Relaxed point defects in CdIn4As4Se (R3m)

Each is one defect in a periodic cell, named by the atoms that it adds and removes. Nearby atoms may have rearranged, and its site needn't be the most stable one. Unless it was free, the lattice is the bulk crystal's, which may come from another functional.

One interstitial B atom (As64BCd16In64Se16, charge +3), relaxed in r2SCAN+rVV10:
161
Lattice="-17.1973 0 0 -8.5987 -14.8933 0 -8.5987 4.9644 17.6174" pbc="T T T"
B -23.66 -13.731 2.444
As -23.632 -11.674 2.505
As -8.664 -7.42 2.545
As -15.046 -3.838 2.542
As -10.8 -3.731 2.549
As -15.049 -11.156 2.584
As -19.251 -11.102 2.553
As -10.833 -11.104 2.556
As -12.909 -7.456 2.57
As -21.451 -7.438 2.55
As -17.2 -7.442 2.584
As -19.309 -3.738 2.55
As -6.455 -3.701 2.572
As -8.627 0.051 2.565
As -4.318 0.059 2.588
As -16.878 0.161 2.567
As -13.214 0.175 2.567
In -21.5 -4.936 3.444
In -8.611 -4.919 3.449
In -17.166 -12.379 3.502
In -12.925 -12.362 3.508
In -19.316 -8.661 3.51
In -15.059 -8.683 3.465
In -10.785 -8.662 3.507
In -17.195 -4.999 3.502
In -12.902 -5.016 3.487
In -10.614 -1.334 3.536
In -6.476 -1.228 3.459
In -25.998 -12.289 3.615
In -21.278 -12.284 3.614
In -23.662 -8.304 3.58
In -15.039 -1.511 3.641
In -19.558 -1.359 3.56
As -17.19 -12.384 6.132
As -12.916 -12.381 6.137
As -19.333 -8.659 6.136
As -15.052 -8.672 6.106
As -10.769 -8.666 6.133
As -21.499 -4.952 6.09
As -17.195 -4.962 6.132
As -12.901 -4.971 6.123
As -8.602 -4.949 6.095
As -10.786 -1.208 6.143
As -6.458 -1.219 6.099
As -25.818 -12.382 6.207
As -21.476 -12.386 6.206
As -23.651 -8.709 6.152
As -19.326 -1.21 6.156
As -15.051 -1.248 6.22
In -25.839 -9.888 7.034
In -21.459 -9.891 7.024
In -17.184 -9.905 7.001
In -12.918 -9.904 7.002
In -23.649 -6.183 6.981
In -19.356 -6.178 6.99
In -15.047 -6.208 6.998
In -10.742 -6.183 6.989
In -21.511 -2.473 6.969
In -17.208 -2.51 7.035
In -12.895 -2.517 7.023
In -8.602 -2.469 6.971
In -19.389 1.276 7.025
In -15.048 1.263 6.992
In -10.711 1.272 7.033
In -6.455 1.25 6.989
As -17.198 -9.915 9.636
As -12.904 -9.912 9.635
As -23.644 -6.202 9.622
As -19.359 -6.184 9.625
As -15.048 -6.202 9.631
As -10.738 -6.189 9.624
As -21.494 -2.463 9.613
As -8.612 -2.468 9.617
As -6.452 1.24 9.623
As -15.047 1.251 9.629
As -25.797 -9.908 9.662
As -21.497 -9.914 9.653
As -17.205 -2.476 9.662
As -12.896 -2.48 9.654
As -10.741 1.246 9.659
As -19.355 1.25 9.654
In -27.955 -11.154 10.493
In -23.646 -11.163 10.494
In -19.341 -11.157 10.498
In -15.05 -11.175 10.466
In -25.796 -7.425 10.509
In -21.492 -7.433 10.504
In -17.211 -7.429 10.471
In -12.886 -7.428 10.473
In -23.649 -3.709 10.456
In -19.36 -3.713 10.503
In -15.047 -3.725 10.493
In -10.746 -3.718 10.506
In -21.506 0.009 10.502
In -17.197 0.013 10.489
In -12.9 0.006 10.488
In -8.591 0.004 10.508
As -27.946 -11.153 13.138
As -23.646 -11.161 13.136
As -19.346 -11.155 13.144
As -15.049 -11.186 13.105
As -21.496 -7.438 13.149
As -17.216 -7.428 13.113
As -12.885 -7.426 13.113
As -23.647 -3.71 13.11
As -19.35 -3.717 13.146
As -15.045 -3.712 13.136
As -10.748 -3.719 13.148
As -21.497 0.008 13.147
As -17.198 0.015 13.133
As -12.892 0.008 13.131
As -25.793 -7.436 13.154
As -8.596 0.008 13.152
In -15.05 -8.686 13.847
In -27.95 -8.675 13.974
In -23.643 -8.683 13.978
In -19.344 -8.678 13.985
In -25.786 -4.951 13.972
In -21.507 -4.952 13.969
In -17.191 -4.956 13.967
In -12.902 -4.958 13.973
In -23.644 -1.24 13.975
In -19.343 -1.233 13.962
In -15.046 -1.226 13.95
In -10.747 -1.237 13.97
In -21.495 2.496 13.967
In -17.197 2.495 13.961
In -12.896 2.49 13.961
In -8.599 2.495 13.973
Se -32.247 -8.692 16.454
Se -27.964 -8.675 16.608
Se -23.646 -8.675 16.601
Se -19.344 -8.678 16.62
Se -30.111 -4.958 16.605
Se -25.795 -4.951 16.592
Se -21.51 -4.961 16.588
Se -17.189 -4.955 16.601
Se -27.942 -1.237 16.593
Se -23.651 -1.244 16.595
Se -19.351 -1.231 16.587
Se -15.047 -1.21 16.577
Se -25.803 2.507 16.606
Se -21.505 2.506 16.601
Se -17.197 2.503 16.584
Se -12.905 2.501 16.586
Cd -30.137 -9.897 17.544
Cd -17.165 -9.894 17.541
Cd -15.052 -6.251 17.509
Cd -25.799 -9.917 17.577
Cd -21.507 -9.925 17.611
Cd -27.949 -6.19 17.573
Cd -23.658 -6.198 17.606
Cd -19.352 -6.188 17.574
Cd -25.799 -2.479 17.609
Cd -21.498 -2.481 17.588
Cd -17.184 -2.456 17.554
Cd -12.916 -2.459 17.559
Cd -23.655 1.248 17.562
Cd -10.77 1.249 17.561
Cd -19.34 1.257 17.563
Cd -15.055 1.266 17.596

One interstitial B atom (As64BCd16In64Se16, charge +1), loosely relaxed in r2SCAN+rVV10:
161
Lattice="-17.1973 0 0 -8.5987 -14.8933 0 -8.5987 4.9644 17.6174" pbc="T T T"
Cd -17.211 -14.881 0.018
Cd -12.947 -14.881 0.028
Cd -15.076 -11.163 0
Cd -17.232 -7.422 0.007
Cd -12.918 -7.437 0.002
Cd -8.622 -7.434 0.014
Cd -4.32 -7.408 0.018
Cd -10.763 -3.732 0.025
Cd -2.195 -3.705 0.03
B -23.703 -13.56 2.338
As -16.918 0.218 2.496
As -13.211 0.215 2.52
As -23.667 -11.434 2.557
As -19.26 -11.075 2.559
As -15.081 -11.125 2.591
As -10.899 -11.085 2.56
As -21.547 -7.438 2.61
As -17.229 -7.417 2.599
As -12.944 -7.419 2.595
As -8.627 -7.443 2.605
As -15.081 -3.818 2.567
As -10.792 -3.659 2.614
As -6.483 -3.691 2.586
As -19.375 -3.644 2.62
As -8.664 0.023 2.609
As -4.313 0.015 2.615
In -19.285 -1.132 3.446
In -10.881 -1.141 3.448
In -17.185 -12.396 3.474
In -12.98 -12.401 3.476
In -23.683 -8.714 3.482
In -15.089 -8.654 3.478
In -19.371 -8.62 3.485
In -10.802 -8.627 3.48
In -17.267 -4.954 3.48
In -12.898 -4.959 3.481
In -21.533 -4.926 3.458
In -8.629 -4.932 3.455
In -15.072 -1.428 3.547
In -6.491 -1.214 3.464
In -26.035 -12.265 3.572
In -21.313 -12.264 3.57
As -17.224 -12.392 6.118
As -12.931 -12.389 6.12
As -23.669 -8.691 6.128
As -19.365 -8.661 6.125
As -15.073 -8.664 6.119
As -10.779 -8.665 6.121
As -12.926 -4.951 6.123
As -21.526 -4.944 6.103
As -17.225 -4.938 6.122
As -8.624 -4.945 6.101
As -19.366 -1.209 6.103
As -10.795 -1.215 6.105
As -6.48 -1.221 6.109
As -25.851 -12.38 6.179
As -21.495 -12.38 6.177
As -15.079 -1.249 6.163
In -15.073 1.258 6.946
In -25.831 -9.883 7.019
In -21.504 -9.884 7.016
In -17.218 -9.913 6.979
In -12.927 -9.909 6.98
In -23.674 -6.189 6.965
In -19.377 -6.175 6.978
In -15.079 -6.184 6.982
In -10.768 -6.182 6.977
In -21.52 -2.458 6.961
In -17.254 -2.469 7.013
In -12.907 -2.482 7.011
In -8.635 -2.461 6.961
In -19.407 1.249 7.018
In -10.746 1.244 7.016
In -6.478 1.257 6.977
As -17.217 -9.915 9.624
As -12.923 -9.911 9.624
As -23.668 -6.193 9.618
As -19.38 -6.179 9.621
As -15.072 -6.19 9.627
As -10.759 -6.184 9.619
As -21.514 -2.463 9.616
As -17.224 -2.464 9.65
As -12.919 -2.474 9.649
As -8.623 -2.471 9.616
As -6.469 1.243 9.622
As -15.064 1.257 9.601
As -25.816 -9.909 9.654
As -21.51 -9.912 9.652
As -10.758 1.249 9.651
As -19.374 1.263 9.654
In -23.662 -11.163 10.488
In -19.356 -11.158 10.497
In -15.068 -11.17 10.469
In -27.975 -11.144 10.502
In -25.814 -7.422 10.5
In -21.52 -7.424 10.495
In -17.233 -7.427 10.466
In -12.909 -7.424 10.465
In -23.664 -3.706 10.471
In -19.378 -3.704 10.502
In -15.073 -3.713 10.497
In -10.763 -3.709 10.502
In -21.521 0.008 10.501
In -17.211 0.024 10.488
In -12.921 0.015 10.487
In -8.608 0.001 10.501
As -23.662 -11.161 13.136
As -19.365 -11.161 13.145
As -15.063 -11.175 13.116
As -27.961 -11.15 13.148
As -25.816 -7.431 13.148
As -21.515 -7.432 13.141
As -17.236 -7.429 13.11
As -12.905 -7.419 13.111
As -23.663 -3.709 13.124
As -19.365 -3.713 13.15
As -15.066 -3.707 13.144
As -10.763 -3.71 13.149
As -21.516 0.01 13.148
As -17.214 0.019 13.137
As -12.923 0.012 13.137
As -8.611 0.01 13.149
In -15.067 -8.672 13.868
In -27.969 -8.668 13.979
In -23.665 -8.678 13.974
In -19.369 -8.679 13.976
In -17.211 -4.956 13.978
In -25.804 -4.946 13.983
In -21.52 -4.95 13.98
In -12.918 -4.947 13.982
In -23.662 -1.237 13.987
In -19.36 -1.227 13.98
In -15.07 -1.225 13.986
In -10.769 -1.224 13.98
In -21.509 2.496 13.976
In -17.213 2.497 13.986
In -12.917 2.491 13.986
In -8.614 2.494 13.98
Se -32.253 -8.666 16.473
Se -27.962 -8.671 16.605
Se -23.674 -8.672 16.595
Se -19.384 -8.683 16.604
Se -21.525 -4.95 16.598
Se -17.214 -4.955 16.608
Se -30.123 -4.931 16.611
Se -25.814 -4.938 16.603
Se -27.971 -1.21 16.602
Se -23.668 -1.23 16.604
Se -19.366 -1.233 16.602
Se -15.076 -1.225 16.604
Se -25.827 2.494 16.609
Se -21.506 2.492 16.604
Se -17.233 2.5 16.603
Se -12.927 2.502 16.604
Cd -30.135 -9.908 17.531
Cd -17.189 -9.893 17.498
Cd -15.063 -6.225 17.542
Cd -27.971 -6.187 17.583
Cd -19.372 -6.198 17.585
Cd -23.667 1.258 17.59
Cd -15.083 1.259 17.611

One interstitial B atom (As64BCd16In64Se16, charge +2, atomic moments summing to 0.5 μB), relaxed in r2SCAN+rVV10:
161
Lattice="-17.1973 0 0 -8.5987 -14.8933 0 -8.5987 4.9644 17.6174" pbc="T T T"
Cd -15.063 -11.169 0.001
Cd -17.215 -7.439 0.009
Cd -12.915 -7.444 0.007
Cd -10.752 -3.725 0.002
Cd -4.326 -0.01 0.002
B -23.671 -13.635 2.423
As -16.896 0.192 2.54
As -23.649 -11.519 2.565
As -19.255 -11.122 2.56
As -15.047 -11.146 2.593
As -10.852 -11.099 2.56
As -21.505 -7.476 2.58
As -17.208 -7.452 2.599
As -12.923 -7.435 2.598
As -8.636 -7.445 2.583
As -15.067 -3.834 2.563
As -19.342 -3.718 2.592
As -10.793 -3.69 2.595
As -6.458 -3.714 2.582
As -8.617 0.026 2.588
As -4.286 0.024 2.596
As -13.22 0.192 2.552
In -17.155 -12.396 3.489
In -12.931 -12.396 3.49
In -19.341 -8.672 3.488
In -15.06 -8.676 3.483
In -23.677 -8.62 3.502
In -10.79 -8.648 3.496
In -21.518 -4.969 3.456
In -17.228 -4.999 3.496
In -12.899 -4.98 3.496
In -8.614 -4.934 3.457
In -19.377 -1.255 3.5
In -10.743 -1.219 3.498
In -6.452 -1.238 3.463
In -26.016 -12.286 3.618
In -21.299 -12.286 3.622
In -15.063 -1.474 3.605
As -17.197 -12.398 6.128
As -12.919 -12.395 6.129
As -23.663 -8.715 6.135
As -19.354 -8.681 6.126
As -15.06 -8.681 6.124
As -10.773 -8.669 6.131
As -21.509 -4.966 6.101
As -17.208 -4.968 6.132
As -12.914 -4.96 6.133
As -8.611 -4.957 6.103
As -19.341 -1.226 6.136
As -10.782 -1.215 6.133
As -6.461 -1.23 6.107
As -25.839 -12.392 6.214
As -21.489 -12.396 6.217
As -15.068 -1.257 6.203
In -25.836 -9.891 7.033
In -21.488 -9.895 7.028
In -17.203 -9.919 6.994
In -12.917 -9.917 6.997
In -23.66 -6.203 6.969
In -19.364 -6.201 6.981
In -15.059 -6.207 6.994
In -10.756 -6.187 6.987
In -21.511 -2.483 6.968
In -17.23 -2.508 7.033
In -12.898 -2.498 7.027
In -8.61 -2.475 6.968
In -19.402 1.245 7.032
In -15.067 1.247 6.991
In -6.458 1.243 6.988
In -10.719 1.252 7.031
As -17.207 -9.923 9.634
As -12.912 -9.921 9.637
As -23.653 -6.208 9.622
As -19.367 -6.195 9.623
As -15.058 -6.202 9.632
As -10.75 -6.193 9.627
As -21.503 -2.473 9.621
As -8.613 -2.477 9.621
As -15.064 1.244 9.635
As -6.462 1.236 9.63
As -25.809 -9.916 9.665
As -21.504 -9.92 9.661
As -17.214 -2.482 9.665
As -12.906 -2.48 9.66
As -19.37 1.247 9.666
As -10.749 1.244 9.662
In -27.966 -11.157 10.506
In -23.656 -11.168 10.496
In -19.347 -11.163 10.505
In -15.059 -11.178 10.476
In -25.803 -7.43 10.507
In -21.504 -7.435 10.507
In -17.219 -7.437 10.471
In -12.898 -7.433 10.473
In -23.654 -3.72 10.471
In -19.369 -3.723 10.506
In -15.059 -3.727 10.501
In -10.752 -3.721 10.504
In -21.518 -0.002 10.511
In -17.212 0.006 10.5
In -12.91 0.006 10.494
In -8.599 -0.005 10.508
As -23.652 -11.166 13.141
As -15.054 -11.183 13.12
As -17.226 -7.436 13.115
As -12.896 -7.433 13.116
As -23.654 -3.717 13.129
As -15.055 -3.716 13.146
As -10.753 -3.725 13.149
As -17.209 0.009 13.144
As -12.907 0.001 13.139
As -27.954 -11.161 13.151
As -19.351 -11.167 13.152
As -25.805 -7.439 13.155
As -21.503 -7.435 13.153
As -19.357 -3.72 13.152
As -21.512 0.002 13.158
As -8.605 0.002 13.155
In -15.059 -8.683 13.873
In -27.959 -8.68 13.979
In -23.651 -8.685 13.976
In -19.356 -8.687 13.982
In -25.794 -4.956 13.988
In -21.51 -4.953 13.99
In -17.2 -4.963 13.974
In -12.908 -4.962 13.979
In -23.656 -1.246 13.993
In -19.355 -1.236 13.98
In -15.06 -1.232 13.973
In -10.757 -1.241 13.975
In -21.502 2.489 13.985
In -17.202 2.489 13.978
In -12.905 2.482 13.974
In -8.602 2.486 13.983
Se -32.249 -8.681 16.481
Se -27.953 -8.691 16.607
Se -23.653 -8.682 16.6
Se -19.36 -8.69 16.612
Se -30.116 -4.96 16.608
Se -25.804 -4.953 16.608
Se -21.512 -4.957 16.609
Se -17.198 -4.958 16.605
Se -27.957 -1.234 16.6
Se -23.66 -1.239 16.61
Se -19.369 -1.233 16.603
Se -15.065 -1.234 16.594
Se -25.814 2.492 16.613
Se -21.502 2.498 16.615
Se -17.21 2.484 16.597
Se -12.913 2.483 16.593
Cd -30.134 -9.902 17.543
Cd -17.174 -9.901 17.528
Cd -15.061 -6.24 17.548
Cd -27.963 -6.204 17.581
Cd -19.353 -6.205 17.582
Cd -17.216 -2.465 17.602
Cd -12.914 -2.464 17.598
Cd -15.063 1.243 17.607
Cd -10.778 1.24 17.61
Cd -23.658 1.251 17.584
Cd -17.194 4.957 17.605

One interstitial Ni atom (As28Cd7In28NiSe7, charge +2, atomic moments summing to 1.5 μB), loosely relaxed in r2SCAN+rVV10:
71
Lattice="-8.5987 -7.4467 0 2.1497 -11.17 0 0 -2.4822 17.6174" pbc="T T T"
As -4.356 -7.395 2.528
As -6.351 -18.59 2.551
As -4.321 -14.98 2.557
As -6.409 -11.244 2.575
As -2.139 -11.168 2.59
As -0.057 -7.438 2.584
As -2.095 -3.67 2.583
Ni -6.427 -6.204 2.677
In 0.014 -4.967 3.517
In -6.571 -16.087 3.615
In -4.247 -12.433 3.554
In 0.013 -12.377 3.551
In -6.398 -8.833 3.596
In -2.173 -8.703 3.552
In -4.176 -4.888 3.601
As 0.012 -4.968 6.145
As -6.453 -16.133 6.207
As -4.282 -12.44 6.172
As 0.031 -12.396 6.169
As -6.434 -8.709 6.194
As -2.168 -8.681 6.171
As -4.274 -4.954 6.197
In -4.278 -17.387 7.011
In -6.444 -13.648 7.049
In -0.012 -9.93 7.049
In -2.114 -6.211 7.049
In 0.009 -2.51 7.047
In -2.112 -13.644 7.054
In -4.279 -9.966 7.053
As -4.285 -17.379 9.647
As -6.438 -13.654 9.673
As -2.13 -13.649 9.681
As -4.285 -9.939 9.679
As -0.002 -9.924 9.673
As -2.131 -6.202 9.673
As 0.011 -2.482 9.673
In -6.434 -18.617 10.503
In -4.279 -14.909 10.51
In -6.434 -11.182 10.524
In -2.132 -11.181 10.544
In -4.277 -7.454 10.507
In 0.018 -7.453 10.53
In -2.126 -3.732 10.535
As -6.445 -18.612 13.146
As -4.281 -7.442 13.148
As -4.289 -14.897 13.156
As -6.438 -11.177 13.163
As -2.135 -11.17 13.183
As 0.012 -7.445 13.172
As -2.135 -3.726 13.175
In -6.431 -8.691 13.934
In -6.431 -16.146 13.982
In -2.135 -16.143 13.984
In -4.281 -12.425 13.98
In 0.024 -12.423 13.989
In -2.132 -8.693 13.99
In 0.021 -4.976 13.997
Se -6.447 -16.136 16.612
Se -2.147 -16.141 16.616
Se -4.281 -12.424 16.611
Se 0.014 -12.426 16.62
Se -6.441 -8.687 16.555
Se -2.127 -8.694 16.62
Se 0.007 -4.983 16.625
Cd -4.298 -17.392 17.549
Cd -8.569 -9.94 17.543
Cd -4.298 -9.934 17.519
Cd -6.429 -13.653 17.587
Cd -2.135 -13.667 17.602
Cd 0.024 -9.953 17.594
Cd -2.156 -6.219 17.594

One interstitial Ni atom (As28Cd7In28NiSe7, charge +4, atomic moments summing to 1.4 μB), relaxed in r2SCAN+rVV10:
71
Lattice="-8.5987 -7.4467 0 2.1497 -11.17 0 0 -2.4822 17.6174" pbc="T T T"
As -6.313 -18.582 2.484
As -4.331 -15.038 2.488
As -6.419 -11.254 2.52
As -2.149 -11.173 2.536
As -0.059 -7.45 2.533
As -4.381 -7.387 2.477
As -2.09 -3.671 2.534
Ni -6.421 -6.23 2.688
In -4.263 -12.418 3.518
In -0.005 -12.366 3.513
In -2.188 -8.698 3.513
In 0.002 -4.972 3.484
In -6.592 -16.082 3.609
In -6.42 -8.848 3.593
In -4.188 -4.845 3.586
As -4.286 -12.46 6.13
As 0.033 -12.397 6.127
As -2.183 -8.687 6.128
As 0.008 -4.977 6.106
As -6.46 -16.146 6.188
As -6.438 -8.724 6.178
As -4.277 -4.961 6.172
In -4.285 -17.393 6.981
In -6.456 -13.65 7.017
In -2.114 -13.644 7.019
In -4.287 -9.981 7.021
In -0.034 -9.931 7.013
In -2.12 -6.215 7.014
In -0.004 -2.517 7.016
As -4.282 -17.384 9.61
As -6.434 -13.662 9.634
As -2.125 -13.648 9.64
As -4.283 -9.947 9.641
As -0.004 -9.928 9.633
As -2.13 -6.206 9.632
As 0.011 -2.491 9.635
In -6.443 -18.608 10.482
In -4.28 -14.899 10.495
In -6.441 -11.177 10.506
In -2.139 -11.169 10.535
In -4.285 -7.446 10.491
In 0.01 -7.441 10.515
In -2.136 -3.722 10.523
As -6.433 -18.611 13.108
As -4.275 -14.896 13.125
As -6.423 -11.18 13.127
As -4.264 -7.44 13.116
As 0.025 -7.446 13.139
As -2.124 -3.724 13.147
As -2.122 -11.168 13.156
In -6.423 -8.683 13.899
In -6.422 -16.135 13.957
In -2.128 -16.135 13.966
In -4.272 -12.417 13.961
In 0.033 -12.412 13.969
In -2.123 -8.681 13.974
In 0.029 -4.966 13.969
Se -6.428 -8.687 16.51
Se -6.442 -16.132 16.577
Se -2.14 -16.134 16.586
Se -4.275 -12.42 16.58
Se 0.023 -12.421 16.588
Se -2.116 -8.687 16.592
Se 0.013 -4.983 16.588
Cd -4.292 -17.39 17.473
Cd -6.423 -13.65 17.525
Cd -2.125 -13.657 17.544
Cd -8.557 -9.939 17.468
Cd -4.285 -9.929 17.46
Cd 0.033 -9.948 17.541
Cd -2.15 -6.211 17.541

One interstitial Ni atom (As28Cd7In28NiSe7, charge +1, atomic moments summing to 0.8 μB), relaxed in r2SCAN+rVV10:
71
Lattice="-8.5987 -7.4467 0 2.1497 -11.17 0 0 -2.4822 17.6174" pbc="T T T"
Cd -6.436 -11.17 0.001
Cd -2.14 -11.183 0.011
Cd 0.018 -7.466 0.01
Cd -2.156 -3.735 0.007
As -6.354 -18.593 2.569
As -4.327 -14.967 2.563
As -6.408 -11.231 2.6
As -2.158 -11.167 2.61
As -4.336 -7.412 2.553
As -0.043 -7.443 2.609
As -2.099 -3.663 2.606
Ni -6.361 -6.229 2.731
In -4.259 -12.455 3.533
In 0.027 -12.349 3.514
In -2.174 -8.691 3.517
In 0.018 -4.97 3.495
In -6.528 -16.096 3.586
In -6.426 -8.813 3.577
In -4.209 -4.857 3.576
As 0.027 -12.395 6.149
As 0.013 -4.964 6.135
As -6.452 -16.132 6.195
As -4.282 -12.437 6.162
As -6.436 -8.711 6.189
As -2.158 -8.684 6.152
As -4.268 -4.951 6.187
In -4.274 -17.386 6.988
In -6.441 -13.65 7.03
In -2.109 -13.645 7.039
In -4.275 -9.961 7.031
In -0.006 -9.933 7.033
In -2.112 -6.215 7.026
In 0.008 -2.504 7.032
As -4.285 -17.38 9.636
As -6.438 -13.656 9.663
As -2.132 -13.649 9.674
As -4.284 -9.939 9.667
As -0.001 -9.928 9.666
As -2.132 -6.205 9.66
As 0.008 -2.485 9.667
In -6.432 -18.619 10.5
In -4.279 -14.912 10.505
In -6.433 -11.184 10.516
In -2.133 -11.181 10.541
In -4.278 -7.456 10.502
In 0.018 -7.455 10.522
In -2.129 -3.735 10.53
As -6.444 -18.616 13.146
As -4.283 -7.445 13.147
As -4.291 -14.902 13.154
As -6.44 -11.18 13.158
As -2.139 -11.171 13.182
As 0.011 -7.448 13.167
As -2.137 -3.728 13.173
In -6.434 -16.149 13.993
In -2.135 -16.147 13.994
In -4.283 -12.43 13.989
In 0.021 -12.424 13.998
In -6.432 -8.697 13.951
In -2.133 -8.693 14.001
In 0.02 -4.978 14.005
Se -6.452 -16.134 16.617
Se -2.148 -16.14 16.62
Se -4.288 -12.427 16.613
Se 0.006 -12.421 16.624
Se -6.442 -8.692 16.566
Se -2.131 -8.69 16.625
Se 0.004 -4.979 16.629
Cd -4.3 -17.392 17.572
Cd -8.579 -9.936 17.578
Cd -4.296 -9.937 17.559

One interstitial Ni atom (As28Cd7In28NiSe7, charge +3, atomic moments summing to 0.7 μB), loosely relaxed in r2SCAN+rVV10:
71
Lattice="-8.5987 -7.4467 0 2.1497 -11.17 0 0 -2.4822 17.6174" pbc="T T T"
As -6.319 -18.582 2.534
As -4.339 -15.026 2.526
As -4.373 -7.406 2.51
As -6.407 -11.25 2.566
As -2.152 -11.16 2.576
As -0.048 -7.449 2.577
As -2.094 -3.672 2.581
Ni -6.386 -6.238 2.715
In 0.005 -12.352 3.534
In -2.187 -8.68 3.544
In 0.01 -4.97 3.518
In -6.564 -16.071 3.638
In -4.251 -12.424 3.56
In -6.422 -8.838 3.618
In -4.205 -4.839 3.614
As 0.016 -4.971 6.141
As -6.452 -16.141 6.221
As -4.279 -12.453 6.171
As 0.034 -12.397 6.151
As -6.432 -8.718 6.207
As -2.168 -8.687 6.16
As -4.268 -4.958 6.204
In -4.277 -17.389 7.022
In -2.111 -6.216 7.049
In -6.45 -13.647 7.061
In -2.109 -13.645 7.063
In -4.28 -9.972 7.058
In -0.022 -9.937 7.055
In 0 -2.51 7.054
As -4.28 -17.382 9.651
As -6.435 -13.654 9.678
As -2.125 -13.648 9.683
As -4.281 -9.941 9.679
As -0.001 -9.924 9.673
As -2.126 -6.202 9.669
As 0.009 -2.482 9.673
In -6.437 -18.613 10.512
In -4.28 -14.907 10.52
In -6.437 -11.176 10.53
In -4.274 -7.451 10.515
In 0.014 -7.451 10.542
In -2.13 -3.731 10.548
In -2.134 -11.178 10.556
As -6.444 -18.608 13.146
As -4.275 -7.439 13.15
As -4.285 -14.896 13.158
As -6.438 -11.174 13.161
As -2.133 -11.165 13.187
As 0.013 -7.441 13.175
As -2.133 -3.723 13.181
In -6.431 -8.686 13.929
In -6.432 -16.141 13.984
In -2.134 -16.14 13.989
In -4.284 -12.421 13.976
In 0.023 -12.418 13.994
In -2.132 -8.689 13.999
In 0.021 -4.972 14.001
Se -6.437 -8.691 16.546
Se -6.449 -16.133 16.61
Se -2.144 -16.141 16.617
Se -4.282 -12.428 16.602
Se 0.015 -12.426 16.621
Se -2.123 -8.692 16.625
Se 0.006 -4.985 16.627
Cd -4.298 -17.396 17.514
Cd -8.565 -9.943 17.521
Cd -4.293 -9.941 17.497
Cd -6.428 -13.653 17.571
Cd -2.135 -13.666 17.583
Cd 0.026 -9.955 17.586
Cd -2.156 -6.22 17.591
